Relaxed point defects in In2AsTe (P-3m1)

Each is one defect in a periodic cell, named by the atoms that it adds and removes. Nearby atoms may have rearranged, and its site needn't be the most stable one. Unless it was free, the lattice is the bulk crystal's, which may come from another functional.

One In vacancy (As14In27Te14, charge -1), loosely relaxed in r2SCAN+rVV10:
55
Lattice="8.6273 7.4715 0 -2.1568 11.2072 0 0 0 15.964" pbc="T T T"
In 4.23 7.447 1.426
In 8.571 7.468 1.407
In 2.011 11.221 1.407
In 6.422 11.174 1.406
In 4.302 14.835 1.424
In -0.044 7.454 1.457
In 1.985 3.641 1.643
As 6.43 6.155 2.224
As 4.208 9.983 2.238
As 2.1 6.185 2.429
As -0.067 9.943 2.417
As 6.467 13.649 2.435
As 2.117 13.692 2.407
As -0.271 2.343 2.645
In 6.631 6.481 4.772
In 4.52 10.119 4.797
In 2.133 6.32 5.022
In 0.124 10.228 5.006
In 2.198 13.823 5.005
In 6.639 13.795 5.03
Te 7.265 9.279 5.172
Te 4.498 5.247 6.206
Te 2.375 8.898 6.205
Te -0.042 12.729 6.18
Te 6.523 16.392 6.24
Te 4.408 12.554 6.27
Te 0.093 5.212 6.482
Te -0.078 2.384 9.644
Te -0.034 9.883 9.638
Te 4.321 9.861 9.643
Te 2.165 6.101 9.681
Te 2.129 13.643 9.676
Te 6.448 13.629 9.684
Te 6.396 6.122 9.763
In -0.017 4.879 11.021
In 2.137 8.63 10.99
In -0.038 12.384 10.993
In 4.292 12.363 11.018
In 6.437 8.633 11.09
In 6.464 16.122 11.057
In 4.251 4.864 11.169
As -0.021 4.938 13.607
As 2.121 8.664 13.569
As -0.029 12.398 13.579
As 4.285 12.366 13.595
As 6.442 16.132 13.636
As 6.427 8.649 13.659
As 4.236 4.864 13.755
In -0.005 7.429 14.607
In 4.247 7.405 14.596
In 2.123 11.144 14.573
In 6.47 11.158 14.567
In 4.313 14.833 14.597
In 6.47 18.633 14.562
In 2.037 3.615 14.693

One In vacancy (As14In27Te14, charge -3), relaxed in r2SCAN+rVV10:
55
Lattice="8.6273 7.4715 0 -2.1568 11.2072 0 0 0 15.964" pbc="T T T"
In 0 7.483 1.432
In 4.303 7.471 1.441
In 2.164 11.224 1.432
In 4.343 14.963 1.429
In 0.008 0.227 1.483
In 1.979 3.635 1.495
In 6.664 11.098 1.493
As 6.518 6.258 2.328
As -0.015 9.984 2.325
As 4.347 9.983 2.327
As 2.16 13.741 2.31
As 6.489 13.663 2.346
As 2.155 6.199 2.353
As 0.022 2.489 2.829
In 6.481 6.451 4.922
In 4.422 9.984 4.925
In 0.009 10.17 4.92
In 2.079 13.735 4.905
In 6.584 13.722 4.941
In 2.057 6.256 4.951
Te 6.654 8.925 6.123
Te -0.169 12.669 6.075
Te 4.341 5.076 6.194
Te 2.171 8.823 6.193
Te 4.317 12.542 6.193
Te 6.474 16.282 6.19
Te 0.015 5.024 6.311
Te -0.025 2.406 9.633
Te 2.148 6.149 9.634
Te -0.029 9.888 9.633
Te 4.303 9.894 9.631
Te 2.13 13.623 9.639
Te 6.442 6.143 9.664
Te 6.437 13.632 9.65
In -0.015 4.906 11.007
In 4.285 4.898 11.05
In 2.149 8.65 11.009
In 6.453 8.647 11.03
In -0.02 12.38 11.021
In 4.294 12.382 11.04
In 6.459 16.124 11.042
As -0.003 4.945 13.58
As 4.298 4.93 13.625
As 2.15 8.686 13.584
As 6.46 8.681 13.603
As -0.007 12.422 13.591
As 4.326 12.408 13.616
As 6.472 16.174 13.615
In 2.137 3.693 14.639
In 0.005 7.431 14.583
In 4.308 7.433 14.59
In -2.152 11.196 14.633
In 2.158 11.177 14.585
In 6.497 11.167 14.636
In 4.328 14.906 14.587

One As vacancy (As13In28Te14, charge +1), relaxed in r2SCAN+rVV10:
55
Lattice="8.6273 7.4715 0 -2.1568 11.2072 0 0 0 15.964" pbc="T T T"
In -2.115 11.131 1.348
In 4.29 7.434 1.446
In -0.005 7.483 1.426
In 2.191 11.265 1.449
In 4.36 15.005 1.406
In 2.016 3.686 1.468
In 6.439 11.229 1.45
As 2.14 13.792 2.338
As 2.115 6.197 2.413
As 6.513 6.291 2.411
As 4.312 9.923 2.421
As 0.031 9.999 2.4
As 6.481 13.722 2.425
In 0.008 2.645 4.043
In 2.154 13.798 4.919
In 2.126 6.296 5.001
In 6.505 6.311 4.996
In 4.324 10.003 5.002
In -0.003 10.054 4.983
In 6.466 13.764 5.011
Te 6.712 8.924 6.013
Te -0.187 12.673 5.985
Te -0.007 4.835 6.081
Te 4.344 5.078 6.313
Te 2.151 8.789 6.345
Te 4.265 12.521 6.305
Te 6.496 16.249 6.36
Te -0.018 2.411 9.688
Te 2.139 6.134 9.7
Te 6.411 6.157 9.74
Te -0.016 9.912 9.673
Te 4.322 9.899 9.676
Te 2.167 13.636 9.74
Te 6.471 13.64 9.697
In -0.014 4.899 11.048
In 2.153 8.652 11.019
In -0.007 12.393 11.042
In 6.465 16.149 11.045
In 4.268 4.899 11.127
In 6.46 8.658 11.062
In 4.34 12.372 11.078
As -0.002 4.99 13.628
As 2.161 8.691 13.6
As 6.43 8.667 13.643
As 0.043 12.399 13.621
As 6.464 16.177 13.631
As 4.268 4.91 13.715
As 4.357 12.409 13.671
In 0.014 0.013 14.487
In 2.078 3.648 14.575
In 4.273 7.417 14.617
In 0.014 7.485 14.594
In 6.547 11.142 14.562
In 2.208 11.151 14.614
In 4.332 14.905 14.586

One As vacancy (As13In28Te14, charge -1), loosely relaxed in r2SCAN+rVV10:
55
Lattice="8.6273 7.4715 0 -2.1568 11.2072 0 0 0 15.964" pbc="T T T"
In 0.04 0.209 1.357
In 4.431 15.016 1.405
In 4.26 7.448 1.45
In -0.021 7.477 1.461
In 2.122 11.257 1.461
In 2.031 3.433 1.671
In 6.663 10.913 1.708
As 2.115 6.109 2.322
As 6.548 6.349 2.327
As 4.224 9.952 2.345
As 6.48 13.613 2.325
As -0.056 10.02 2.381
As 2.29 13.76 2.365
In 0.057 2.706 3.833
In 2.156 6.305 4.893
In 6.534 6.327 4.909
In 4.346 9.983 4.913
In 2.184 13.749 4.943
In 6.486 13.757 4.898
In 0.012 10.093 4.967
Te 6.768 8.934 5.912
Te 0.027 4.822 5.961
Te -0.147 12.665 6.054
Te 4.371 5.097 6.245
Te 2.169 8.771 6.29
Te 4.338 12.489 6.287
Te 6.501 16.226 6.295
Te 4.3 9.904 9.649
Te -0.043 2.45 9.701
Te 2.101 6.128 9.725
Te -0.035 9.925 9.671
Te 2.138 13.646 9.685
Te 6.473 13.651 9.744
Te 6.4 6.16 9.752
In 2.139 8.663 11.027
In -0.024 12.418 11.042
In 4.249 4.889 11.138
In 6.433 8.677 11.072
In 4.296 12.379 11.083
In 6.456 16.166 11.081
In -0.03 4.901 11.156
As 2.152 8.703 13.604
As 6.399 8.74 13.64
As 0.025 12.453 13.615
As 4.228 4.902 13.724
As -0.044 4.962 13.727
As 4.333 12.406 13.677
As 6.453 16.201 13.665
In 8.609 7.539 14.461
In 4.286 7.419 14.612
In 0.014 7.486 14.623
In 2.166 11.175 14.623
In 4.299 14.907 14.592
In 2.062 3.665 14.76
In 6.467 11.177 14.809

One As vacancy (As13In28Te14, charge -3), relaxed in r2SCAN+rVV10:
55
Lattice="8.6273 7.4715 0 -2.1568 11.2072 0 0 0 15.964" pbc="T T T"
In 0.046 0.679 1.408
In 2.115 11.191 1.449
In 4.458 15.001 1.442
In -0.015 7.443 1.481
In 4.269 7.362 1.48
In 1.902 3.231 1.719
In 6.785 10.75 1.708
As 6.656 6.376 2.232
As 2.104 6.003 2.321
As 4.266 9.91 2.298
As -0.152 10.03 2.255
As 6.497 13.512 2.342
As 2.267 13.721 2.32
In 0.054 3.022 4.123
In 6.52 6.424 4.808
In -0.004 10.148 4.832
In 2.105 6.333 4.888
In 4.351 10.036 4.867
In 2.173 13.78 4.897
In 6.535 13.81 4.912
Te 6.704 8.978 5.988
Te -0.124 12.681 6.066
Te 4.376 5.144 6.177
Te 2.157 8.858 6.217
Te 6.474 16.335 6.231
Te 4.341 12.542 6.252
Te 0.028 5.149 6.354
Te -0.027 9.89 9.648
Te 2.134 13.662 9.633
Te -0.058 2.402 9.692
Te 2.133 6.127 9.711
Te 6.405 6.151 9.741
Te 4.28 9.878 9.651
Te 6.44 13.594 9.689
In -0.003 12.396 11.023
In 6.459 16.106 11.044
In -0.031 4.885 11.106
In 4.268 4.878 11.149
In 2.13 8.644 11.054
In 6.415 8.658 11.111
In 4.263 12.372 11.072
As 2.139 8.673 13.63
As -0.024 12.408 13.589
As 6.464 16.126 13.613
As -0.021 4.908 13.681
As 4.249 4.879 13.73
As 6.451 8.672 13.672
As 4.33 12.371 13.661
In -0.006 7.414 14.626
In 4.296 7.408 14.627
In 2.132 11.18 14.6
In 4.325 14.871 14.605
In 6.481 18.606 14.629
In 2.082 3.624 14.788
In 6.479 11.146 14.797

One As vacancy (As13In28Te14, charge -2, atomic moments summing to 0.6 μB), loosely relaxed in r2SCAN+rVV10:
55
Lattice="8.6273 7.4715 0 -2.1568 11.2072 0 0 0 15.964" pbc="T T T"
In 0.053 0.621 1.396
In 4.442 15.028 1.429
In 4.278 7.391 1.473
In -0.013 7.478 1.479
In 2.122 11.215 1.467
In 1.947 3.317 1.699
In 6.714 10.85 1.71
As 2.109 6.054 2.319
As 6.643 6.392 2.251
As 4.25 9.921 2.331
As -0.132 10.05 2.287
As 6.485 13.577 2.333
As 2.276 13.743 2.331
In 0.023 2.876 3.999
In 6.522 6.393 4.828
In 2.129 6.335 4.885
In 4.339 10.026 4.9
In -0.006 10.136 4.866
In 2.173 13.787 4.907
In 6.498 13.808 4.905
Te 6.725 8.966 5.959
Te -0.149 12.693 6.034
Te 0.018 4.991 6.161
Te 4.375 5.141 6.201
Te 2.143 8.833 6.245
Te 4.327 12.536 6.269
Te 6.481 16.308 6.254
Te 4.29 9.873 9.641
Te -0.042 2.406 9.707
Te 2.113 6.108 9.719
Te -0.028 9.897 9.662
Te 2.137 13.627 9.674
Te 6.465 13.606 9.713
Te 6.4 6.138 9.75
In 2.137 8.635 11.035
In -0.033 4.875 11.137
In 4.255 4.864 11.146
In 6.423 8.653 11.087
In -0.012 12.385 11.054
In 4.291 12.352 11.077
In 6.459 16.121 11.062
As 2.151 8.67 13.613
As 0.012 12.407 13.621
As 6.464 16.15 13.639
As -0.026 4.922 13.711
As 4.245 4.874 13.731
As 6.432 8.685 13.654
As 4.343 12.374 13.672
In 0.009 7.441 14.632
In 4.292 7.401 14.625
In 2.169 11.154 14.621
In 4.321 14.875 14.603
In 6.467 18.659 14.564
In 2.08 3.629 14.772
In 6.484 11.137 14.795

One Te vacancy (As14In28Te13, charge -2), loosely relaxed in r2SCAN+rVV10:
55
Lattice="8.6273 7.4715 0 -2.1568 11.2072 0 0 0 15.964" pbc="T T T"
In -2.122 11.226 1.347
In 2.197 3.737 1.369
In -0.006 7.453 1.361
In 4.312 7.496 1.379
In 2.159 11.217 1.368
In 6.444 11.247 1.428
In 4.315 14.945 1.375
As 0.017 2.509 2.331
As 6.495 6.246 2.328
As 2.169 6.228 2.358
As 0.017 9.953 2.362
As 4.31 9.971 2.39
As 2.18 13.697 2.4
As 6.476 13.723 2.411
In 0.018 2.53 4.895
In 2.161 6.266 4.932
In 6.498 6.275 4.904
In 0.007 9.999 4.942
In 4.308 10.008 4.964
In 2.18 13.748 4.978
In 6.482 13.741 4.986
Te 0.028 4.991 6.328
Te 4.344 5.06 6.312
Te 2.155 8.745 6.334
Te 6.508 8.767 6.297
Te -0.001 12.504 6.327
Te 6.477 16.248 6.337
Te 4.336 12.487 6.357
Te 2.303 13.82 9.623
Te 4.149 9.85 9.711
Te -0.024 10.062 9.739
Te 1.93 5.947 9.845
Te 6.555 6.528 9.84
Te 6.545 13.589 9.79
In 1.837 1.726 10.734
In -0.194 4.108 10.992
In 4.369 5.076 11.004
In 1.986 8.567 11.035
In 4.272 12.403 10.992
In 6.481 16.177 11.003
In 6.633 9.242 11.051
As 0.043 12.417 13.407
As 0.009 4.847 13.549
As 4.311 4.934 13.6
As 2.143 8.665 13.619
As 6.484 8.683 13.632
As 4.335 12.387 13.591
As 6.49 16.168 13.602
In 2.165 3.601 14.528
In -0.002 7.347 14.491
In 4.332 7.421 14.532
In -2.059 11.23 14.498
In 2.127 11.2 14.511
In 4.338 14.893 14.514
In 6.507 11.15 14.607

One Te vacancy (As14In28Te13, charge -4), relaxed in r2SCAN+rVV10:
55
Lattice="8.6273 7.4715 0 -2.1568 11.2072 0 0 0 15.964" pbc="T T T"
In 2.172 3.744 1.368
In -0.015 7.48 1.372
In 4.301 7.469 1.352
In -2.144 11.178 1.37
In 2.153 11.211 1.382
In 6.45 11.198 1.388
In 4.304 14.935 1.38
As 0.013 2.479 2.347
As 2.155 6.234 2.381
As 6.469 6.232 2.381
As 0.018 9.959 2.415
As 4.304 9.958 2.397
As 2.16 13.702 2.42
As 6.473 13.691 2.392
In 0.028 2.538 4.92
In 2.171 6.292 4.98
In 6.491 6.28 4.968
In 0.052 10.008 5.011
In 4.303 10.015 4.991
In 6.471 13.742 4.976
In 2.182 13.784 5.018
Te 6.519 8.788 6.339
Te 0.001 5.005 6.356
Te 4.347 5.079 6.403
Te 2.193 8.756 6.44
Te -0.004 12.537 6.39
Te 4.346 12.503 6.394
Te 6.488 16.236 6.357
Te 2.077 6.081 9.716
Te 6.471 6.289 9.69
Te -0.014 9.924 9.659
Te 4.228 9.854 9.741
Te 2.124 13.629 9.747
Te 6.476 13.616 9.724
In 1.6 1.544 10.793
In 6.927 9.112 10.815
In -0.072 4.238 10.873
In 4.338 4.961 10.969
In 2.059 8.605 11.014
In 4.293 12.374 11.002
In 6.454 16.155 10.958
As 0.01 4.947 13.522
As 6.509 8.722 13.497
As 0.006 12.448 13.476
As 4.304 4.977 13.584
As 2.138 8.713 13.615
As 4.342 12.418 13.612
As 6.481 16.208 13.578
In 0.039 0.054 14.528
In 2.136 3.682 14.528
In -0.011 7.412 14.525
In 4.374 7.497 14.488
In 2.119 11.246 14.529
In 4.331 14.939 14.512
In 6.543 11.169 14.555

One Te vacancy (As14In28Te13, charge -1, atomic moments summing to 0.6 μB), relaxed in r2SCAN+rVV10:
55
Lattice="8.6273 7.4715 0 -2.1568 11.2072 0 0 0 15.964" pbc="T T T"
In 2.19 3.746 1.379
In -0.01 7.463 1.371
In 4.323 7.51 1.382
In -2.134 11.222 1.36
In 2.139 11.23 1.37
In 6.441 11.251 1.447
In 4.31 14.948 1.379
As 0.013 2.51 2.321
As 2.175 6.242 2.337
As 6.488 6.244 2.326
As 0.009 9.956 2.359
As 4.297 9.982 2.379
As 2.172 13.706 2.392
As 6.473 13.731 2.403
In 0.014 2.532 4.885
In 2.167 6.276 4.913
In 6.492 6.276 4.904
In 0.001 10.002 4.94
In 4.296 10.012 4.956
In 2.17 13.749 4.971
In 6.478 13.746 4.979
Te 0.032 4.999 6.298
Te 4.338 5.06 6.299
Te 2.152 8.747 6.325
Te 6.497 8.773 6.276
Te -0.011 12.507 6.316
Te 4.33 12.492 6.342
Te 6.474 16.25 6.328
Te 2.219 13.797 9.634
Te 4.245 9.836 9.715
Te -0.034 10.05 9.702
Te 1.952 5.976 9.811
Te 6.574 6.45 9.806
Te 6.557 13.531 9.767
In -0.279 12.82 10.832
In -0.116 4.168 11.012
In 4.364 5.077 11.009
In 2.023 8.594 11.025
In 4.26 12.4 10.988
In 6.509 16.125 11.006
In 6.677 9.109 11.078
As 0.02 12.435 13.459
As -0.009 4.874 13.567
As 4.308 4.946 13.599
As 2.139 8.679 13.607
As 4.325 12.406 13.581
As 6.483 16.163 13.597
As 6.49 8.716 13.661
In 2.153 3.645 14.546
In -0.003 7.373 14.502
In 4.326 7.434 14.521
In -2.081 11.207 14.515
In 2.141 11.2 14.507
In 4.328 14.901 14.526
In 6.487 11.188 14.628

One interstitial As atom (As15In28Te14, charge +3), relaxed in r2SCAN+rVV10:
57
Lattice="8.6273 7.4715 0 -2.1568 11.2072 0 0 0 15.964" pbc="T T T"
In 2.142 3.751 1.396
In 0.038 7.401 1.423
In 4.231 7.459 1.394
In 6.444 11.303 1.424
In 4.384 14.969 1.403
In 0.039 0.054 1.883
In 2.086 11.248 1.855
As 6.439 6.253 2.342
As 4.327 9.96 2.302
As -0.022 2.598 2.412
As 6.494 13.741 2.43
As 2.179 13.799 2.371
As 2.174 6.209 2.466
As -0.006 9.84 2.573
In 4.313 10.031 4.911
In 0.002 2.597 5.005
In 2.158 6.301 5.042
In 6.493 6.3 4.952
In 2.175 13.785 4.968
In 6.475 13.77 5.008
In 0.007 10.015 5.168
Te 4.364 5.05 6.321
Te 6.464 8.797 6.282
Te 4.31 12.496 6.295
Te 0.017 12.575 6.34
Te -0.003 5.06 6.377
Te 2.233 8.793 6.375
Te 6.434 16.246 6.386
Te 2.14 6.112 9.555
Te -0.018 9.793 9.61
Te 6.377 13.543 9.618
Te -0.039 2.379 9.678
Te 6.448 6.183 9.659
Te 4.328 9.884 9.71
Te 2.138 13.572 9.689
In -0.013 4.918 10.929
In 2.171 8.565 10.933
In -0.038 12.258 10.91
In 6.423 16.035 10.918
In 4.287 4.901 10.951
In 6.461 8.635 11.085
In 4.277 12.355 11.093
As -0.066 5.117 13.498
As 4.332 5.072 13.52
As 2.171 8.623 13.518
As 0.065 12.829 13.509
As 6.456 16.098 13.507
As 6.514 8.793 13.684
As 4.325 12.479 13.694
In -2.081 11.138 14.098
In 2.136 11.13 14.141
In 2.118 4.137 14.597
In -0.002 7.54 14.591
In 4.378 7.491 14.577
In 6.563 11.288 14.615
In 4.238 15.005 14.583
As -0.024 11.727 15.804

One interstitial As atom (As15In28Te14, charge -1), relaxed in r2SCAN+rVV10:
57
Lattice="8.6273 7.4715 0 -2.1568 11.2072 0 0 0 15.964" pbc="T T T"
In 6.287 11.238 1.173
In 6.358 18.563 1.152
In 2.064 11.196 1.347
In 2.179 3.756 1.386
In -0.028 7.499 1.396
In 4.29 7.476 1.37
In 4.301 14.897 1.377
As -0.107 2.457 1.844
As 2.13 6.227 2.342
As 6.432 6.177 2.272
As -0.096 10.007 2.302
As 4.233 9.975 2.268
As 2.141 13.667 2.339
As 6.481 13.655 2.314
As 7.509 9.358 3.941
In 6.818 6.756 4.8
In 4.884 10.038 4.817
In 2.315 6.34 4.918
In 0.123 10.085 4.878
In 2.273 13.827 4.914
In 6.571 13.798 4.893
In 0.011 2.595 6.112
Te 4.57 5.154 6.101
Te 2.397 8.904 6.077
Te 4.455 12.513 6.217
Te 6.56 16.345 6.194
Te 0.134 5.374 6.5
Te 0.304 12.46 6.459
Te 6.288 8.618 7.005
Te 6.448 6.146 9.643
Te -0.013 9.885 9.603
Te 4.221 9.939 9.645
Te 6.459 13.595 9.579
Te 2.131 13.717 9.576
Te -0.006 2.47 9.722
Te 2.2 6.19 9.656
In 4.259 12.438 10.939
In 6.46 16.082 10.935
In 0.024 4.998 11.014
In 2.119 8.672 11.033
In 6.396 8.665 10.972
In 0.047 12.386 10.958
In 4.331 4.923 11.06
As 6.449 8.687 13.536
As -0.017 12.428 13.524
As 4.24 12.438 13.489
As 6.455 16.086 13.495
As 4.306 4.946 13.616
As -0.002 4.974 13.578
As 2.136 8.687 13.593
In 6.413 11.218 14.384
In 6.47 18.57 14.364
In 2.149 3.693 14.539
In 4.31 7.449 14.544
In 2.127 11.188 14.517
In 4.314 14.877 14.54
In -0.008 7.452 14.564

One interstitial As atom (As15In28Te14, charge -3), relaxed in r2SCAN+rVV10:
57
Lattice="8.6273 7.4715 0 -2.1568 11.2072 0 0 0 15.964" pbc="T T T"
In 4.4 14.967 1.319
In 2.133 3.716 1.438
In -0.001 7.499 1.408
In 4.296 7.493 1.441
In 6.433 11.073 1.356
In -2.144 11.193 1.4
In 2.173 11.233 1.351
As 6.498 13.601 2.229
As 2.237 13.741 2.245
As 0.001 2.46 2.403
As 2.144 6.218 2.379
As 6.487 6.223 2.364
As 0.034 9.981 2.382
As 4.265 9.967 2.4
In 2.09 13.711 4.833
In 6.471 13.814 4.805
In 6.483 6.27 4.95
In 0.005 2.52 4.982
In 2.132 6.319 4.965
In 0.022 10.049 4.966
In 4.46 10.066 5.016
Te 4.31 5.037 6.243
Te -0.028 5.035 6.274
Te 2.181 8.811 6.304
Te 4.321 12.65 6.28
Te 6.496 16.228 6.312
Te 0.008 12.514 6.385
Te 6.573 8.708 6.457
As 0.002 0.004 7.978
Te -0.105 9.98 9.494
Te -0.022 2.459 9.644
Te 6.464 6.174 9.567
Te 2.151 6.038 9.665
Te 4.292 9.877 9.65
Te 2.163 13.648 9.715
Te 6.497 13.649 9.683
In 2.01 8.621 10.937
In 6.448 8.638 10.989
In -0.01 12.414 11.008
In 4.34 12.366 10.995
In 6.468 16.166 10.971
In 0.004 4.876 11.145
In 4.38 4.979 11.116
As 2.21 8.712 13.554
As 6.437 8.698 13.573
As -0.014 12.455 13.594
As 4.327 12.462 13.58
As 6.473 16.219 13.551
As 4.236 4.94 13.705
As -0.025 5.079 13.723
In 2.177 11.182 14.517
In 6.475 11.182 14.547
In 4.339 14.966 14.514
In 2.074 3.714 14.632
In 4.299 7.445 14.607
In 8.613 7.486 14.554
In 0.042 7.605 14.599

One interstitial As atom (As15In28Te14, charge -2, atomic moments summing to 0.6 μB), relaxed in r2SCAN+rVV10:
57
Lattice="8.6273 7.4715 0 -2.1568 11.2072 0 0 0 15.964" pbc="T T T"
In 4.4 14.961 1.323
In 2.147 3.714 1.438
In 0.014 7.502 1.401
In 4.301 7.481 1.432
In 6.461 11.094 1.364
In -2.137 11.198 1.398
In 2.175 11.229 1.365
As 6.513 13.615 2.227
As 2.244 13.734 2.257
As 0.017 2.462 2.402
As 2.154 6.216 2.375
As 6.497 6.219 2.351
As 0.038 9.977 2.381
As 4.294 9.96 2.4
In 2.124 13.704 4.844
In 6.511 13.808 4.803
In 6.498 6.249 4.931
In 0.03 2.526 4.978
In 2.159 6.288 4.958
In 0.027 10.046 4.961
In 4.363 10.057 4.998
Te 0.006 5.029 6.286
Te 4.339 5.027 6.255
Te 2.18 8.78 6.319
Te 4.366 12.591 6.264
Te 6.508 16.222 6.312
Te 6.543 8.717 6.388
Te 0.029 12.515 6.372
As 0.002 0.002 7.977
Te -0.036 2.465 9.638
Te 6.44 6.173 9.58
Te 4.293 9.908 9.635
Te -0.073 9.971 9.569
Te 2.107 6.091 9.694
Te 2.133 13.657 9.698
Te 6.465 13.657 9.666
In 2.109 8.629 10.957
In 6.444 8.64 10.992
In -0.027 12.44 11.025
In 4.314 12.4 10.997
In 6.44 16.161 10.976
In 4.349 4.98 11.11
In -0.042 4.878 11.151
As 2.18 8.719 13.555
As 6.434 8.704 13.573
As -0.023 12.46 13.605
As 4.319 12.465 13.58
As 6.457 16.219 13.552
As 4.229 4.946 13.697
As -0.04 5.066 13.728
In 2.173 11.198 14.522
In 4.326 14.967 14.517
In 2.074 3.72 14.632
In 4.299 7.45 14.59
In 8.608 7.482 14.554
In 0.013 7.587 14.59
In 6.459 11.179 14.552

One interstitial Te atom (As14In28Te15, charge +2), relaxed in r2SCAN+rVV10:
57
Lattice="8.6273 7.4715 0 -2.1568 11.2072 0 0 0 15.964" pbc="T T T"
Te 0.958 13.025 0.022
In 0.121 0.107 1.315
In 0.032 7.454 1.439
In 4.356 7.503 1.368
In 6.498 11.336 1.408
In 4.314 15.033 1.489
In 2.318 3.622 2.19
In 2.161 11.453 2.198
As 6.547 6.345 2.326
As 4.365 10.015 2.335
As 2.234 6.238 2.356
As 0.014 9.967 2.424
As 6.484 13.778 2.425
As -0.035 2.52 2.46
As 2.452 13.9 3.101
In 2.205 6.304 4.949
In 6.461 6.287 4.897
In 4.355 10.021 4.937
In -0.036 2.56 5.047
In -0.051 9.989 5.004
In 6.474 13.745 5.003
In 2.316 13.843 5.659
Te 0.061 5.09 6.312
Te 6.462 8.741 6.327
Te 2.179 8.801 6.275
Te 6.413 16.25 6.325
Te -0.04 12.473 6.399
Te 4.346 5.287 6.523
Te 4.523 12.37 6.534
Te -0.243 2.551 9.44
Te -0.075 9.619 9.453
Te 6.487 6.138 9.648
Te 2.168 13.651 9.577
Te 2.097 6.119 9.705
Te 4.203 9.84 9.668
Te 6.437 13.628 9.668
In -0.19 12.276 10.307
In -0.067 4.889 11.05
In 4.325 4.924 10.971
In 2.066 8.616 11.032
In 6.425 8.649 10.959
In 4.302 12.355 10.957
In 6.431 16.09 11.073
As -0.329 12.242 12.863
As 6.404 8.627 13.537
As 4.308 12.41 13.548
As -0.074 4.906 13.648
As 4.269 4.964 13.551
As 2.038 8.699 13.623
As 6.363 16.055 13.646
In 2.14 3.473 13.797
In 1.955 11.319 13.804
In 4.235 7.479 14.537
In 6.411 18.579 14.474
In -0.078 7.417 14.608
In 6.419 11.06 14.575
In 4.17 14.838 14.644

One interstitial Te atom (As14In28Te15, charge +4), relaxed in r2SCAN+rVV10:
57
Lattice="8.6273 7.4715 0 -2.1568 11.2072 0 0 0 15.964" pbc="T T T"
In 2.15 3.719 1.403
In 0.044 7.347 1.391
In 4.235 7.475 1.365
In 6.443 11.273 1.424
In 4.41 14.939 1.396
In 8.595 7.582 2.157
In 2.171 11.302 2.166
As 2.195 6.189 2.42
As 6.412 6.227 2.353
As 4.364 9.93 2.379
As 6.505 13.716 2.427
As -0.012 2.654 2.52
As 2.19 13.859 2.47
As -0.005 9.808 2.599
In 2.153 6.293 4.991
In 6.442 6.319 4.961
In 4.36 10.04 4.986
In 6.484 13.779 5.002
In -0.006 2.662 5.11
In 2.197 13.859 5.062
In 0.001 10.084 5.256
Te 2.228 8.779 6.342
Te 6.487 8.789 6.345
Te 4.335 12.524 6.327
Te 0.008 5.14 6.416
Te 4.337 5.124 6.381
Te 0.031 12.629 6.402
Te 6.41 16.268 6.356
Te -0.077 2.428 9.631
Te 2.141 6.072 9.55
Te 6.437 6.165 9.636
Te -0.03 9.789 9.555
Te 4.292 9.902 9.623
Te 6.442 13.549 9.576
Te 2.214 13.621 9.616
In -0.006 12.328 10.708
In 2.16 8.549 10.856
In 6.422 16.029 10.883
In -0.003 4.921 10.975
In 4.292 4.904 10.965
In 6.413 8.647 10.985
In 4.34 12.366 11.017
As 2.168 8.557 13.446
As 0.004 12.618 13.373
As -0.042 5.034 13.545
As 4.277 4.97 13.539
As 6.436 16.035 13.476
As 6.418 8.76 13.591
As 4.371 12.464 13.624
In 2.192 11.101 13.813
In 6.451 18.589 13.793
In 4.342 7.412 14.546
In 2.107 3.878 14.576
In 0.001 7.503 14.564
In 6.552 11.215 14.606
In 4.221 14.966 14.571
Te -0.002 11.222 15.954

One interstitial Te atom (As14In28Te15, charge -2), loosely relaxed in r2SCAN+rVV10:
57
Lattice="8.6273 7.4715 0 -2.1568 11.2072 0 0 0 15.964" pbc="T T T"
In 8.552 7.711 1.214
In 2.294 11.408 1.213
In 2.181 3.769 1.396
In 4.33 7.517 1.418
In 4.33 15.083 1.389
In 0.002 7.475 1.502
In 6.417 11.274 1.454
As 0.031 10.158 1.785
As 6.563 6.354 2.341
As -0.011 2.621 2.381
As 2.209 6.241 2.385
As 4.259 9.999 2.371
As 2.22 13.801 2.354
As 6.412 13.763 2.401
Te 0.06 11.259 4.204
In 0.038 8.459 4.613
In 6.63 6.267 4.938
In 0.167 2.384 4.998
In 2.231 6.159 5.008
In 4.222 9.893 4.964
In 2.03 13.541 4.97
In 6.374 13.733 5.021
Te 4.476 4.941 6.171
Te -0.047 4.997 6.251
Te 6.52 8.769 6.254
Te 4.24 12.37 6.299
Te 2.379 8.537 6.547
Te 6.33 16.134 6.538
Te 0.013 13.025 6.928
Te 6.419 6.264 9.626
Te -0.029 9.99 9.605
Te 4.227 10.017 9.616
Te 6.492 13.732 9.592
Te -0.076 2.541 9.65
Te 2.118 6.203 9.678
Te 2.191 13.756 9.677
In -0.018 12.497 10.945
In 4.307 5.025 11.045
In 2.108 8.724 11.005
In 6.384 8.763 10.968
In 4.367 12.497 10.991
In 6.446 16.226 10.976
In -0.051 5.002 11.061
As 6.392 8.798 13.533
As -0.004 12.506 13.518
As 4.369 12.553 13.547
As -0.023 5.031 13.629
As 4.299 5.037 13.611
As 2.126 8.761 13.586
As 6.48 16.251 13.553
In 8.574 7.568 14.415
In 2.219 11.296 14.413
In 2.151 3.76 14.556
In -0.018 7.517 14.627
In 4.297 7.526 14.573
In 6.456 11.25 14.606
In 4.338 15.032 14.558
